Relaxed structures: P-3m1 Sc2C(0001) on P-6m2 NbN(10-10)

7 cells of Sc2C(0001) on 8 of NbN(10-10), with [1-100] along [0001]; the film is strained by +1.4% and −0.1% in the plane and +0.2% along its normal. The learned potential PET-MAD placed the film on the substrate, for up to three pairs of terminations. DFT then relaxed up to 6 Å on each side of the interface, with the rest of the substrate held and the rest of the film rigid, and the same atoms of each slab alone.

The interface (21 C, 40 N, 40 Nb and 42 Sc atoms), relaxed in r2SCAN+rVV10:
143
Lattice="-5.7455 0 0 -2.8728 -11.7922 0 0 0 40.32" pbc="T T F"
Nb -5.746 -8.846 7.02
Nb -2.873 -8.846 7.02
Nb -5.746 -5.898 7.02
Nb -2.873 -5.898 7.02
Nb -5.746 -2.95 7.02
Nb -2.873 -2.95 7.02
Nb -2.873 -0.002 7.02
Nb 0 -0.002 7.02
N -7.184 -10.322 7.862
N -4.311 -10.322 7.862
N -7.184 -7.373 7.862
N -4.311 -7.373 7.862
N -4.311 -4.425 7.862
N -1.439 -4.425 7.862
N -4.311 -1.477 7.862
N -1.439 -1.477 7.862
Nb -5.747 -10.319 9.546
Nb -2.874 -10.319 9.546
Nb -5.747 -7.371 9.546
Nb -2.874 -7.371 9.546
Nb -5.747 -4.423 9.546
Nb -2.874 -4.423 9.546
Nb -5.747 -1.475 9.546
Nb -2.874 -1.475 9.546
N -7.185 -8.845 10.407
N -4.312 -8.845 10.407
N -4.312 -5.897 10.407
N -1.439 -5.897 10.407
N -4.312 -2.949 10.407
N -1.439 -2.949 10.407
N -4.312 -0.001 10.407
N -1.439 -0.001 10.407
Nb -5.745 -8.844 12.111
Nb -2.873 -8.844 12.111
Nb -5.745 -5.896 12.111
Nb -2.873 -5.896 12.111
Nb -5.745 -2.948 12.111
Nb -2.873 -2.948 12.111
Nb -2.873 0 12.111
Nb 0 0 12.111
N -7.182 -10.318 12.962
N -4.309 -10.318 12.962
N -7.182 -7.37 12.962
N -4.309 -7.37 12.962
N -4.309 -4.422 12.962
N -1.436 -4.422 12.962
N -4.309 -1.474 12.962
N -1.436 -1.474 12.962
Nb -5.745 -10.32 14.671
Nb -2.874 -10.32 14.672
Nb -5.745 -7.372 14.664
Nb -2.873 -7.371 14.665
Nb -5.746 -4.421 14.666
Nb -2.872 -4.42 14.665
Nb -5.747 -1.473 14.673
Nb -2.872 -1.472 14.672
N -4.308 -8.851 15.528
N -7.184 -8.842 15.513
N -4.309 -5.902 15.512
N -1.436 -5.89 15.513
N -4.311 -2.95 15.514
N -1.435 -2.942 15.531
N -4.312 0 15.521
N -1.435 -0.001 15.544
Nb -5.753 -8.852 17.218
Nb -2.866 -8.838 17.224
Nb -5.745 -5.906 17.21
Nb -2.873 -5.886 17.209
Nb -5.738 -2.955 17.227
Nb -2.882 -2.941 17.221
Nb -5.736 0 17.241
Nb -2.887 -0.001 17.237
N -7.186 -10.306 17.931
N -4.309 -4.436 17.947
N -4.314 -1.484 17.931
N -7.18 -7.357 17.952
N -4.3 -7.371 18.01
N -1.426 -4.424 18.023
N -4.298 -10.31 18.103
N -1.425 -1.483 18.112
Sc -4.473 -11.763 20.006
Sc -4.478 -8.392 20.013
Sc -7.36 -6.742 20.036
Sc -4.488 -4.987 20.04
Sc -1.604 -3.337 20.011
Sc -7.358 -10.11 20.058
Sc -4.484 -1.629 20.059
C -8.341 -11.763 21.215
C -2.593 -8.398 21.205
C -5.463 -6.709 21.221
C -2.589 -5.024 21.227
C -5.466 -3.335 21.206
C -5.453 -10.078 21.267
C -2.58 -1.656 21.271
Sc -6.384 -11.764 22.474
Sc -3.537 -10.079 22.475
Sc -6.393 -8.397 22.463
Sc -3.532 -6.708 22.46
Sc -6.406 -5.026 22.46
Sc -3.519 -3.338 22.465
Sc -0.664 -1.656 22.476
Sc -8.336 -11.773 25.474
Sc -5.463 -10.089 25.474
Sc -2.591 -8.404 25.474
Sc -5.463 -6.719 25.474
Sc -2.591 -5.035 25.474
Sc -5.463 -3.35 25.474
Sc -2.59 -1.666 25.474
C -6.419 -11.776 26.705
C -3.546 -10.091 26.705
C -6.419 -8.406 26.705
C -3.546 -6.722 26.705
C -6.419 -5.037 26.705
C -3.546 -3.353 26.705
C -0.673 -1.668 26.705
Sc -4.504 -11.776 27.933
Sc -7.377 -10.091 27.933
Sc -4.504 -8.407 27.933
Sc -7.377 -6.722 27.933
Sc -4.504 -5.037 27.933
Sc -1.631 -3.353 27.933
Sc -4.504 -1.668 27.933
Sc -8.29 -11.783 30.956
Sc -5.417 -10.099 30.956
Sc -2.545 -8.414 30.956
Sc -5.417 -6.729 30.956
Sc -2.545 -5.045 30.956
Sc -5.417 -3.36 30.956
Sc -2.544 -1.676 30.956
C -6.376 -11.786 32.221
C -3.504 -10.102 32.221
C -6.376 -8.417 32.221
C -3.504 -6.733 32.221
C -6.376 -5.048 32.221
C -3.504 -3.363 32.221
C -0.631 -1.679 32.221
Sc -4.46 -11.787 33.376
Sc -7.332 -10.102 33.376
Sc -4.46 -8.418 33.376
Sc -7.332 -6.733 33.376
Sc -4.46 -5.048 33.376
Sc -1.587 -3.364 33.376
Sc -4.46 -1.679 33.376

The strained slab of P-3m1 Sc2C(0001) alone (21 C and 42 Sc atoms), relaxed in r2SCAN+rVV10:
63
Lattice="-5.7455 0 0 -2.8728 -11.7922 0 0 0 26.88" pbc="T T F"
Sc -4.846 -11.757 6.796
Sc -7.719 -10.072 6.796
Sc -4.846 -8.387 6.796
Sc -1.974 -6.703 6.796
Sc -4.846 -5.018 6.796
Sc -1.974 -3.334 6.796
Sc -4.846 -1.649 6.796
C -2.926 -11.757 7.877
C -5.799 -10.072 7.877
C -2.926 -8.387 7.877
C -5.799 -6.703 7.877
C -2.926 -5.018 7.877
C -5.799 -3.334 7.877
C -2.926 -1.649 7.877
Sc -6.763 -11.757 9.211
Sc -3.89 -10.072 9.211
Sc -6.763 -8.388 9.211
Sc -3.89 -6.703 9.211
Sc -6.763 -5.018 9.211
Sc -3.89 -3.334 9.211
Sc -1.017 -1.649 9.211
Sc -2.999 -11.759 12.175
Sc -5.872 -10.074 12.175
Sc -2.999 -8.39 12.175
Sc -5.872 -6.705 12.175
Sc -2.999 -5.02 12.175
Sc -5.872 -3.336 12.175
Sc -3 -1.651 12.175
C -6.828 -11.761 13.406
C -3.955 -10.076 13.406
C -6.828 -8.392 13.406
C -3.955 -6.707 13.406
C -6.828 -5.023 13.406
C -3.955 -3.338 13.406
C -1.082 -1.653 13.406
Sc -4.913 -11.761 14.634
Sc -7.786 -10.077 14.634
Sc -4.913 -8.392 14.634
Sc -2.04 -6.707 14.634
Sc -4.913 -5.023 14.634
Sc -2.04 -3.338 14.634
Sc -4.913 -1.654 14.634
Sc -2.954 -11.769 17.657
Sc -5.826 -10.084 17.657
Sc -2.954 -8.4 17.657
Sc -5.826 -6.715 17.657
Sc -2.954 -5.03 17.657
Sc -5.826 -3.346 17.657
Sc -2.954 -1.661 17.657
C -6.785 -11.772 18.923
C -3.913 -10.087 18.923
C -6.785 -8.403 18.923
C -3.913 -6.718 18.923
C -6.785 -5.034 18.923
C -3.913 -3.349 18.923
C -1.04 -1.664 18.923
Sc -4.869 -11.772 20.077
Sc -7.741 -10.088 20.077
Sc -4.869 -8.403 20.077
Sc -1.996 -6.718 20.077
Sc -4.869 -5.034 20.077
Sc -1.996 -3.349 20.077
Sc -4.869 -1.665 20.077
